Relaxed structures from a DFT study of these cases:
- Hf(NO3)4 adsorbed on a full inhibitor layer of butanethiol (bound by BuSH → C4H9S* + ½ H2; 6.1 per nm²) on bare Cu(111)
- the reaction Hf(NO3)4 → HfN4O12* (with its ring open) at a full inhibitor layer of butanethiol (bound by BuSH → C4H9S* + ½ H2; 6.1 per nm²) on bare Cu(111)
- the reaction [C4H9S]* + Hf(NO3)4 → NO3* + [C4H9S]Hf(NO3)3 at a full inhibitor layer of butanethiol (bound by BuSH → C4H9S* + ½ H2; 6.1 per nm²) on bare Cu(111)
- Hf(NO3)4 adsorbed on a full inhibitor layer of butanethiol (bound by BuSH → C4H9S* + ½ H2; 6.1 per nm²), less one molecule per cell, on bare Cu(111)
- the reaction Hf(NO3)4 → HfN4O12* (with its ring open) at a full inhibitor layer of butanethiol (bound by BuSH → C4H9S* + ½ H2; 6.1 per nm²), less one molecule per cell, on bare Cu(111)
- the reaction [C4H9S]* + Hf(NO3)4 → NO3* + [C4H9S]Hf(NO3)3 at a full inhibitor layer of butanethiol (bound by BuSH → C4H9S* + ½ H2; 6.1 per nm²), less one molecule per cell, on bare Cu(111)

They can include metastable forms and reference structures, such as a clean host or a free molecule. Learned potentials proposed many of the starting structures, and made any amorphous part.

A slab (C36Cu108H81HfN4O12S9), relaxed in r2SCAN+rVV10 with the first 54 atoms held:
251
Lattice="13.0813 0 0 -6.5407 11.3288 0 0 0 35" pbc="T T F"
Cu 2.907 0 6
Cu 7.267 0 6
Cu 11.628 0 6
Cu 0.727 1.259 6
Cu 5.087 1.259 6
Cu 9.448 1.259 6
Cu -1.454 2.518 6
Cu 2.907 2.518 6
Cu 7.267 2.518 6
Cu 0.727 3.776 6
Cu 5.087 3.776 6
Cu 9.448 3.776 6
Cu -1.454 5.035 6
Cu 2.907 5.035 6
Cu 7.267 5.035 6
Cu -3.634 6.294 6
Cu 0.727 6.294 6
Cu 5.087 6.294 6
Cu -1.454 7.553 6
Cu 2.907 7.553 6
Cu 7.267 7.553 6
Cu -3.634 8.811 6
Cu 0.727 8.811 6
Cu 5.087 8.811 6
Cu -5.814 10.07 6
Cu -1.453 10.07 6
Cu 2.907 10.07 6
Cu 1.454 0 8.055
Cu 5.814 0 8.055
Cu 10.174 0 8.055
Cu -0.727 1.259 8.055
Cu 3.634 1.259 8.055
Cu 7.994 1.259 8.055
Cu 1.454 2.518 8.055
Cu 5.814 2.518 8.055
Cu 10.174 2.518 8.055
Cu -0.727 3.776 8.055
Cu 3.634 3.776 8.055
Cu 7.994 3.776 8.055
Cu -2.907 5.035 8.055
Cu 1.454 5.035 8.055
Cu 5.814 5.035 8.055
Cu -0.727 6.294 8.055
Cu 3.634 6.294 8.055
Cu 7.994 6.294 8.055
Cu -2.907 7.553 8.055
Cu 1.454 7.553 8.055
Cu 5.814 7.553 8.055
Cu -5.087 8.811 8.055
Cu -0.727 8.811 8.055
Cu 3.634 8.811 8.055
Cu -2.907 10.07 8.055
Cu 1.454 10.07 8.055
Cu 5.814 10.07 8.055
Cu 2.167 1.25 10.135
Cu 6.528 1.25 10.131
Cu 10.887 1.25 10.131
Cu -0.003 2.517 10.093
Cu 4.356 2.517 10.094
Cu 8.718 2.518 10.094
Cu 2.178 3.758 10.096
Cu 6.539 3.759 10.097
Cu 10.9 3.759 10.095
Cu -0.015 5.027 10.135
Cu 4.346 5.026 10.136
Cu 8.708 5.027 10.132
Cu -2.183 6.295 10.096
Cu 2.176 6.292 10.095
Cu 6.537 6.293 10.095
Cu -0.001 7.534 10.095
Cu 4.36 7.533 10.094
Cu 8.719 7.534 10.095
Cu -2.192 8.803 10.132
Cu 2.168 8.802 10.13
Cu 6.527 8.802 10.135
Cu -4.364 10.07 10.094
Cu -0.003 10.07 10.094
Cu 4.358 10.07 10.092
Cu -2.182 11.311 10.096
Cu 2.179 11.311 10.095
Cu 6.54 11.31 10.095
Cu 0.731 1.253 12.148
Cu 5.1 1.254 12.144
Cu 9.455 1.254 12.147
Cu -1.445 2.563 12.142
Cu 7.277 2.562 12.147
Cu 0.733 3.721 12.146
Cu 5.093 3.722 12.149
Cu 9.457 3.722 12.145
Cu 7.278 5.031 12.149
Cu -3.624 6.339 12.148
Cu 0.734 6.337 12.148
Cu -1.444 7.502 12.149
Cu 2.917 7.495 12.143
Cu 7.273 7.499 12.148
Cu -3.621 8.807 12.143
Cu 0.74 8.807 12.144
Cu 5.092 8.806 12.146
Cu -1.445 10.114 12.149
Cu 2.919 10.114 12.143
Cu -3.628 11.275 12.149
Cu 0.737 11.274 12.146
Cu 5.097 11.274 12.144
Cu 2.913 2.558 12.151
Cu -1.451 5.033 12.152
Cu 2.912 5.029 12.151
Cu 5.095 6.335 12.151
Cu -5.807 10.109 12.15
S 3.6 1.249 13.906
S 7.931 1.252 13.909
S 12.272 1.254 13.907
S 1.384 5.027 13.91
S 5.767 5.028 13.911
S 10.088 5.025 13.916
S -0.761 8.808 13.908
S 3.555 8.803 13.907
S 7.961 8.801 13.907
H 0.985 0.351 15.234
H 0.995 2.122 15.241
H 5.363 7.916 15.226
H 5.365 9.687 15.22
H 5.362 0.35 15.273
H 9.709 0.36 15.263
C 0.358 1.239 15.345
H 5.374 2.121 15.274
H 9.721 2.13 15.252
H -1.209 4.125 15.259
H 3.168 4.141 15.262
H 7.534 4.157 15.29
H -1.198 5.896 15.262
H 3.16 5.912 15.268
H 7.52 5.927 15.288
H -3.344 7.911 15.263
H 1.015 7.921 15.267
C 4.733 8.803 15.335
H -3.339 9.682 15.26
H 1.002 9.692 15.282
C 4.734 1.24 15.371
C 9.082 1.25 15.36
C -1.836 5.014 15.364
C 2.531 5.024 15.365
C 6.892 5.037 15.382
C -3.974 8.799 15.363
C 0.375 8.801 15.372
C -0.426 1.239 16.643
C 3.963 8.808 16.641
H 3.258 0.376 16.667
H 7.632 0.39 16.693
H 11.99 0.368 16.668
C 3.928 1.244 16.654
C 8.292 1.265 16.654
H -1.081 2.118 16.673
H 3.277 2.126 16.673
H 7.632 2.141 16.668
H 1.078 4.137 16.673
H 5.433 4.148 16.684
H 9.784 4.149 16.677
C -2.627 5.016 16.658
C 1.732 5.017 16.654
C 6.083 5.031 16.665
H -3.277 5.899 16.687
H 1.066 5.888 16.675
H 5.413 5.899 16.678
H -1.086 7.906 16.664
H 3.303 7.934 16.681
H 7.648 7.93 16.674
C -4.772 8.804 16.652
C -0.427 8.783 16.658
H -5.43 9.68 16.669
H -1.089 9.656 16.689
H 3.304 9.684 16.674
H 1.142 0.358 17.824
H 1.142 2.104 17.837
H 9.863 2.149 17.832
H 5.543 7.939 17.816
H 5.543 9.686 17.808
H 5.458 0.348 17.878
H 9.844 0.403 17.875
C 0.48 1.231 17.87
C 4.806 1.229 17.902
C 9.192 1.284 17.886
H 5.479 2.095 17.884
H -1.078 4.118 17.853
H 3.29 4.154 17.864
H 7.638 4.18 17.885
C -1.73 4.998 17.892
C 2.62 5.021 17.895
C 6.965 5.044 17.911
H -1.059 5.864 17.866
H 3.273 5.901 17.871
H 7.616 5.926 17.884
H -3.225 7.93 17.868
H 1.125 7.896 17.859
C -3.883 8.806 17.892
C 0.456 8.764 17.903
C 4.883 8.813 17.857
H 1.111 9.643 17.901
H -3.218 9.676 17.861
H 3.336 0.362 19.243
C -0.293 1.22 19.181
C 3.995 1.234 19.191
C 8.402 1.323 19.187
H 7.766 2.21 19.24
C -2.519 4.996 19.195
C 1.823 5.009 19.193
C 6.162 5.035 19.205
H -1.018 7.858 19.213
C -0.352 8.726 19.193
C -4.681 8.815 19.19
C 4.115 8.819 19.169
H 3.467 9.696 19.248
H 12.147 0.338 19.263
H 7.753 0.448 19.283
H -0.939 2.098 19.271
H 3.363 2.124 19.256
H 1.18 4.127 19.253
H 5.531 4.144 19.273
H 9.905 4.125 19.257
H -3.149 5.887 19.277
H 1.181 5.891 19.271
H 5.504 5.906 19.271
H 3.481 7.933 19.264
H 7.754 7.935 19.263
H -0.973 9.62 19.297
H -5.322 9.698 19.253
H 0.379 1.218 20.04
H 9.072 1.335 20.05
H 4.797 8.837 20.023
H 4.643 1.217 20.067
H -1.856 4.975 20.062
H 2.482 5.005 20.063
H 6.814 5.044 20.08
H 0.298 8.672 20.066
H -4.022 8.817 20.061
O 3.781 11.028 21.731
O 2.322 8.44 21.752
O 0.881 10.716 21.77
O 6.477 1.366 21.914
O 3.695 6.727 21.875
N 7.238 0.546 22.325
N 3.295 7.769 22.291
O 12.033 0.902 22.407
N 11.094 0.212 22.647
Hf 2.426 10.087 23.18
O 3.782 8.375 23.329
O 7.986 0.708 23.37
O 4.174 11.215 23.838
O 0.78 9.038 24.15
O 2.299 9.985 25.343
N 1.202 9.292 25.356
O 0.651 8.932 26.342

A slab (C36Cu108H81HfN4O12S9), relaxed in r2SCAN+rVV10 with the first 54 atoms held:
251
Lattice="13.0813 0 0 -6.5407 11.3288 0 0 0 35" pbc="T T F"
Cu 2.907 0 6
Cu 7.267 0 6
Cu 11.628 0 6
Cu 0.727 1.259 6
Cu 5.087 1.259 6
Cu 9.448 1.259 6
Cu -1.454 2.518 6
Cu 2.907 2.518 6
Cu 7.267 2.518 6
Cu 0.727 3.776 6
Cu 5.087 3.776 6
Cu 9.448 3.776 6
Cu -1.454 5.035 6
Cu 2.907 5.035 6
Cu 7.267 5.035 6
Cu -3.634 6.294 6
Cu 0.727 6.294 6
Cu 5.087 6.294 6
Cu -1.454 7.553 6
Cu 2.907 7.553 6
Cu 7.267 7.553 6
Cu -3.634 8.811 6
Cu 0.727 8.811 6
Cu 5.087 8.811 6
Cu -5.814 10.07 6
Cu -1.453 10.07 6
Cu 2.907 10.07 6
Cu 1.454 0 8.055
Cu 5.814 0 8.055
Cu 10.174 0 8.055
Cu -0.727 1.259 8.055
Cu 3.634 1.259 8.055
Cu 7.994 1.259 8.055
Cu 1.454 2.518 8.055
Cu 5.814 2.518 8.055
Cu 10.174 2.518 8.055
Cu -0.727 3.776 8.055
Cu 3.634 3.776 8.055
Cu 7.994 3.776 8.055
Cu -2.907 5.035 8.055
Cu 1.454 5.035 8.055
Cu 5.814 5.035 8.055
Cu -0.727 6.294 8.055
Cu 3.634 6.294 8.055
Cu 7.994 6.294 8.055
Cu -2.907 7.553 8.055
Cu 1.454 7.553 8.055
Cu 5.814 7.553 8.055
Cu -5.087 8.811 8.055
Cu -0.727 8.811 8.055
Cu 3.634 8.811 8.055
Cu -2.907 10.07 8.055
Cu 1.454 10.07 8.055
Cu 5.814 10.07 8.055
Cu 6.541 1.239 10.116
Cu 2.158 1.256 10.126
Cu 10.894 1.25 10.134
Cu -0.006 2.528 10.095
Cu 4.369 2.5 10.113
Cu 8.724 2.515 10.098
Cu 2.172 3.751 10.084
Cu 6.544 3.752 10.093
Cu 10.897 3.763 10.095
Cu -0.019 5.031 10.133
Cu 4.359 5.015 10.12
Cu 8.713 5.026 10.132
Cu -2.185 6.305 10.093
Cu 2.188 6.275 10.121
Cu 6.541 6.291 10.097
Cu -0.007 7.525 10.083
Cu 4.363 7.528 10.097
Cu 8.717 7.538 10.092
Cu -2.197 8.809 10.128
Cu 2.18 8.79 10.116
Cu 6.533 8.802 10.135
Cu -4.368 10.08 10.093
Cu 0.008 10.053 10.117
Cu 4.363 10.067 10.096
Cu -2.189 11.303 10.083
Cu 2.184 11.307 10.094
Cu 6.537 11.312 10.098
Cu 5.117 1.205 12.139
Cu 9.464 1.234 12.143
Cu 0.71 1.283 12.148
Cu 2.936 2.495 12.141
Cu 7.284 2.521 12.14
Cu -1.452 2.565 12.14
Cu 7.282 5.009 12.139
Cu -1.468 5.064 12.149
Cu -3.63 6.338 12.139
Cu 5.104 6.294 12.147
Cu -3.642 8.838 12.14
Cu 0.754 8.756 12.141
Cu 5.103 8.785 12.141
Cu 2.922 10.073 12.134
Cu 2.856 0.04 12.15
Cu 5.115 3.665 12.16
Cu 9.45 3.711 12.158
Cu 0.681 3.818 12.162
Cu 2.933 4.978 12.15
Cu 0.755 6.277 12.155
Cu 2.935 7.442 12.167
Cu 7.271 7.484 12.153
Cu -1.497 7.594 12.156
Cu -5.81 10.106 12.15
Cu -1.426 10.053 12.151
Cu 0.755 11.219 12.163
Cu 5.09 11.257 12.155
S 4.258 0.043 13.923
S 7.975 1.187 13.905
S 12.292 1.177 13.911
S 2.088 3.781 13.933
S 5.799 4.956 13.905
S 10.126 4.954 13.92
S -0.1 7.587 13.937
S 3.615 8.748 13.904
S 7.979 8.706 13.919
H 4.009 2.104 15.147
H -1.261 3.748 15.144
H 1.799 5.849 15.135
H -0.354 9.682 15.102
H 7.547 3.96 15.218
H -3.433 7.488 15.162
H 5.334 7.66 15.184
H 1.302 9.044 15.237
H -5.68 11.267 15.158
H 9.643 0.102 15.251
C 0.36 0.894 15.338
C 4.583 1.193 15.338
H 5.649 1.431 15.3
H 1.104 1.695 15.294
H 9.811 1.863 15.302
C -1.788 4.687 15.336
C 2.397 4.956 15.332
H 3.457 5.221 15.284
H -1.067 5.51 15.294
H 7.583 5.727 15.315
C -3.934 8.445 15.336
C 4.765 8.58 15.345
C 0.241 8.788 15.306
H -3.194 9.247 15.269
H 5.457 9.424 15.295
C 9.096 1.041 15.371
C 6.932 4.851 15.364
H 11.937 0.089 16.649
H 3.114 0.302 16.626
C 4.19 0.512 16.635
C -0.423 0.915 16.638
H 5.486 3.913 16.647
H 0.961 4.05 16.646
C 2.033 4.28 16.641
C -2.562 4.674 16.642
H 3.274 7.711 16.621
C -0.103 8.147 16.637
C -4.699 8.481 16.646
C 3.974 8.555 16.637
H 7.561 0.265 16.658
C 8.287 1.086 16.653
H -1.02 1.834 16.684
H 7.701 2.013 16.677
H 2.552 3.317 16.703
H 9.836 3.818 16.656
C 6.13 4.8 16.65
H -3.198 5.565 16.692
H 5.459 5.666 16.692
H 0.421 7.187 16.719
H 7.65 7.666 16.669
H -1.173 7.914 16.666
H -5.281 9.408 16.696
H 3.361 9.462 16.703
H -1.851 10.867 16.691
H 4.057 2.307 17.82
H -1.022 3.743 17.827
H 7.702 3.932 17.839
H 3.46 5.348 17.845
H -0.974 5.494 17.841
H 1.871 6.082 17.811
H -3.2 7.468 17.817
H 5.498 7.568 17.798
C 0.269 9.024 17.829
H -3.061 9.213 17.833
H 1.339 9.259 17.784
H -0.254 9.983 17.753
H -5.464 11.252 17.822
H 9.727 0.07 17.896
C 0.473 0.837 17.87
C 9.164 1.01 17.899
C 4.545 1.328 17.875
H 5.623 1.528 17.881
H 1.185 1.67 17.851
H 9.917 1.806 17.859
C -1.656 4.636 17.87
C 7.022 4.79 17.889
C 2.389 5.118 17.866
H 7.665 5.677 17.879
C -3.787 8.392 17.866
C 4.868 8.461 17.871
H 5.559 9.312 17.884
H 12.063 0.022 19.226
H 3.072 0.409 19.176
C 4.144 0.624 19.165
C -0.319 0.859 19.171
C 8.361 1.127 19.187
H 7.797 2.064 19.217
H 9.98 3.775 19.246
H 5.593 3.851 19.228
H 0.97 4.202 19.23
C 2.039 4.421 19.174
C -2.442 4.644 19.175
C 6.225 4.742 19.186
H 3.383 7.571 19.177
H -1.124 8.147 19.246
C -4.557 8.443 19.18
C -0.057 8.371 19.164
C 4.064 8.427 19.163
H 7.645 0.306 19.284
H -0.903 1.78 19.261
H 2.574 3.472 19.271
H -3.068 5.537 19.251
H 5.574 5.615 19.281
H 0.488 7.431 19.29
H 7.817 7.613 19.257
H 3.46 9.33 19.279
H -5.131 9.37 19.264
H -1.867 11.003 19.279
H 0.337 0.798 20.042
H 4.378 1.23 20.04
H -1.778 4.631 20.042
H 2.299 5.035 20.038
H -3.885 8.391 20.039
H 4.714 8.358 20.036
H 0.209 9.02 19.998
H 9.015 1.103 20.061
H 6.881 4.718 20.058
O 6.306 2.191 21.574
O 2.436 10.192 21.636
O 4.595 10.587 21.771
O 6.318 0.021 21.928
N 6.733 1.231 22.138
N 3.52 10.514 22.281
O 0.066 8.738 22.543
O 7.672 1.275 23.033
O 0.607 6.677 23.069
N 0.756 7.85 23.19
Hf 1.134 10.442 23.381
O 3.29 10.754 23.529
O 1.631 8.396 23.977
O -0.57 10.573 24.732
O 1.414 10.952 25.472
N 0.151 10.89 25.768
O -0.292 11.095 26.848

A slab (C36Cu108H81HfN4O12S9), relaxed in r2SCAN+rVV10 with the first 54 atoms held:
251
Lattice="13.0813 0 0 -6.5407 11.3288 0 0 0 35" pbc="T T F"
Cu 2.907 0 6
Cu 7.267 0 6
Cu 11.628 0 6
Cu 0.727 1.259 6
Cu 5.087 1.259 6
Cu 9.448 1.259 6
Cu -1.454 2.518 6
Cu 2.907 2.518 6
Cu 7.267 2.518 6
Cu 0.727 3.776 6
Cu 5.087 3.776 6
Cu 9.448 3.776 6
Cu -1.454 5.035 6
Cu 2.907 5.035 6
Cu 7.267 5.035 6
Cu -3.634 6.294 6
Cu 0.727 6.294 6
Cu 5.087 6.294 6
Cu -1.454 7.553 6
Cu 2.907 7.553 6
Cu 7.267 7.553 6
Cu -3.634 8.811 6
Cu 0.727 8.811 6
Cu 5.087 8.811 6
Cu -5.814 10.07 6
Cu -1.453 10.07 6
Cu 2.907 10.07 6
Cu 1.454 0 8.055
Cu 5.814 0 8.055
Cu 10.174 0 8.055
Cu -0.727 1.259 8.055
Cu 3.634 1.259 8.055
Cu 7.994 1.259 8.055
Cu 1.454 2.518 8.055
Cu 5.814 2.518 8.055
Cu 10.174 2.518 8.055
Cu -0.727 3.776 8.055
Cu 3.634 3.776 8.055
Cu 7.994 3.776 8.055
Cu -2.907 5.035 8.055
Cu 1.454 5.035 8.055
Cu 5.814 5.035 8.055
Cu -0.727 6.294 8.055
Cu 3.634 6.294 8.055
Cu 7.994 6.294 8.055
Cu -2.907 7.553 8.055
Cu 1.454 7.553 8.055
Cu 5.814 7.553 8.055
Cu -5.087 8.811 8.055
Cu -0.727 8.811 8.055
Cu 3.634 8.811 8.055
Cu -2.907 10.07 8.055
Cu 1.454 10.07 8.055
Cu 5.814 10.07 8.055
Cu 2.161 1.248 10.114
Cu 6.516 1.244 10.076
Cu 10.893 1.236 10.111
Cu 0.005 2.523 10.096
Cu 4.353 2.514 10.106
Cu 8.74 2.496 10.095
Cu 2.178 3.774 10.091
Cu 6.544 3.756 10.101
Cu 10.91 3.752 10.091
Cu -0.007 5.036 10.136
Cu 4.357 5.027 10.134
Cu 8.712 5.015 10.135
Cu -2.18 6.289 10.097
Cu 2.19 6.312 10.116
Cu 6.545 6.285 10.124
Cu 0.008 7.542 10.101
Cu 4.363 7.53 10.113
Cu 8.719 7.528 10.111
Cu -2.195 8.795 10.129
Cu 2.175 8.818 10.13
Cu 6.529 8.79 10.128
Cu -4.354 10.07 10.105
Cu -0.002 10.061 10.088
Cu 4.34 10.059 10.108
Cu -2.189 11.31 10.104
Cu 2.182 11.287 10.09
Cu 6.532 11.301 10.089
Cu 0.709 1.236 12.136
Cu 9.494 1.184 12.128
Cu 5.118 1.264 12.145
Cu -1.437 2.517 12.136
Cu 2.863 2.547 12.117
Cu 7.296 2.473 12.089
Cu 9.462 3.673 12.148
Cu -1.452 7.468 12.148
Cu 0.759 8.835 12.132
Cu 5.117 8.794 12.139
Cu -5.804 10.093 12.116
Cu -1.472 10.111 12.141
Cu 5.091 11.237 12.122
Cu 0.671 11.32 12.068
Cu 0.715 3.725 12.162
Cu 5.095 3.706 12.154
Cu -1.448 5.007 12.152
Cu 2.934 5.041 12.155
Cu 7.301 4.978 12.184
Cu -3.621 6.314 12.153
Cu 0.748 6.349 12.151
Cu 5.087 6.313 12.182
Cu 7.282 7.48 12.184
Cu 2.911 7.581 12.171
Cu -3.615 8.811 12.165
Cu -3.65 11.324 12.182
S -0.742 8.757 13.838
S 3.624 8.979 13.806
S 8.249 0.649 13.906
S 3.753 1.211 13.905
S 10.107 4.94 13.9
S 1.46 4.97 13.89
S 5.836 5.083 13.935
S 7.996 8.76 13.916
S 12.268 1.199 13.961
Cu 3.852 11.292 14.301
H 7.645 2.912 14.556
H 1.108 0.195 15.036
H 4.794 7.3 15.034
C 8.08 2.058 15.083
H -1.306 3.739 15.146
H 1.047 1.961 15.233
H 2.989 3.638 15.199
H 0.93 7.742 15.215
C 0.469 1.037 15.312
H 9.115 2.294 15.34
C -1.814 4.687 15.339
H -1.082 5.495 15.279
C 4.4 8.272 15.326
H -3.119 8.583 15.303
H -1.331 11.275 15.34
C 4.159 0.227 15.432
C 2.494 4.594 15.39
H 3.254 5.375 15.409
H 6.854 6.669 15.403
H -4.12 7.136 15.393
C -4.141 8.226 15.431
C 0.229 8.557 15.408
H -2.991 10.654 15.365
C 6.66 5.604 15.532
H 5.243 8.941 15.518
H 0.79 9.489 15.522
H 7.614 5.073 15.559
H 6.219 1.757 16.059
O 3.567 11.019 16.187
C 7.279 1.678 16.306
H -1.304 7.412 16.394
C 3.483 8.203 16.542
H 2.692 8.945 16.462
H 7.469 0.647 16.621
C -0.222 0.865 16.643
H 0.905 3.778 16.585
H 9.748 3.886 16.616
C 1.639 4.589 16.639
C -2.581 4.676 16.643
H 3 7.219 16.595
C -0.672 8.287 16.591
C 3.866 1.007 16.695
H 2.819 1.309 16.692
H 12.063 1.61 16.725
H 4.448 1.932 16.715
H 1.062 5.517 16.685
H 4.866 5.889 16.668
H 7.22 8.501 16.7
C -4.797 8.761 16.688
H -1.342 9.14 16.738
H -4.759 9.856 16.682
H 5.818 11.224 16.661
H 5.527 4.27 16.787
C 5.799 5.329 16.752
H -3.117 5.623 16.767
N 9.994 0.707 17.031
H 7.678 3.638 17.06
C 7.63 2.62 17.45
H -1.122 3.514 17.716
H 0.843 7.242 17.698
H 4.681 9.497 17.731
H 1.445 0.198 17.823
H 1.225 1.932 17.83
H 8.63 2.378 17.805
C -1.671 4.453 17.848
C 4.26 8.492 17.825
H -2.887 10.526 17.814
C 4.182 0.15 17.924
C 0.685 0.981 17.858
H 3.077 3.535 17.857
C 2.485 4.456 17.906
H -0.917 5.245 17.882
H 3.205 5.277 17.934
H 6.819 6.788 17.939
H 8.91 7.133 17.946
H 5.102 7.803 17.906
C 0.154 8.079 17.855
C -4.12 8.226 17.949
H -3.057 8.471 17.925
H -1.289 11.237 17.948
C 6.506 5.749 18.047
H 0.753 8.975 18.036
O 9.998 0.373 18.186
H 7.427 5.173 18.171
H 5.667 2.88 18.317
C 6.657 2.522 18.6
H 6.571 1.479 18.899
H -1.438 7.049 18.944
H 2.636 9.226 19.036
C -0.695 7.835 19.092
C 3.395 8.443 19.074
C -0.102 0.881 19.154
H -0.852 1.669 19.22
H 9.959 3.552 19.194
H 0.94 3.657 19.222
C -2.444 4.406 19.158
C 1.662 4.476 19.188
H 2.885 7.48 19.183
C -4.74 8.769 19.229
O 0.639 10.789 19.234
H 5.907 11.259 19.23
C 3.796 0.772 19.261
H 2.724 0.943 19.347
H -3.037 5.315 19.3
H 1.107 5.412 19.286
C 5.653 5.622 19.306
H 4.804 6.304 19.289
H 7.274 8.541 19.288
H -4.632 9.853 19.294
H 4.301 1.72 19.434
H 5.269 4.614 19.441
H -1.208 8.753 19.387
H 6.993 3.094 19.464
H -0.06 7.53 19.925
H 0.548 0.972 20.026
H -1.77 4.318 20.011
H 3.99 8.607 19.974
H 4.095 0.11 20.076
H 2.309 4.383 20.061
H -4.255 8.34 20.108
H 6.248 5.863 20.188
O 8.787 1.594 20.796
Hf 0.965 11.076 20.986
N 9.864 0.977 21.109
O 10.921 1.521 21.247
O 3.161 11.036 21.269
O 6.056 1.312 21.419
O 1.265 9.032 21.783
O -0.718 9.861 21.844
N 0.026 8.848 22.102
O -0.382 7.828 22.571
N 6.354 1.545 22.676
O 7.261 0.801 23.143
O 5.791 2.406 23.29
